Relaxed surfaces of PdSSe (P212121)

Miller indices refer to the conventional cell with roughly a = 5.6 Å, b = 5.7 Å, c = 7.5 Å. A slab's termination, or an adsorbate's site, needn't be the most stable one. Unless it was free, the lattice is the bulk crystal's, which may come from another functional.

A (001) slab (8 Pd, 8 S and 8 Se atoms), relaxed in r2SCAN+rVV10:
24
Lattice="5.621 0 0 0 5.7304 0 0 0 27.1868" pbc="T T F"
Se 0.672 2.21 7.14
S 2.256 5.067 7.227
Pd 2.885 2.921 7.902
Pd 0.107 5.7 7.909
S 5.073 3.539 8.484
Se 3.481 0.658 8.573
S 0.525 0.659 11.043
Se 2.114 3.512 10.957
Pd 2.696 0.038 11.668
Pd 5.502 2.816 11.667
S 3.337 2.193 12.304
Se 4.925 5.071 12.392
Se 0.696 2.205 14.795
S 2.284 5.058 14.883
Pd 2.925 2.903 15.519
Pd 0.119 5.681 15.52
S 5.096 3.524 16.144
Se 3.507 0.647 16.23
Se 2.14 3.523 18.613
S 0.548 0.674 18.703
Pd 2.736 0.055 19.285
Pd 5.514 2.834 19.278
S 3.365 2.202 19.96
Se 4.949 5.076 20.046
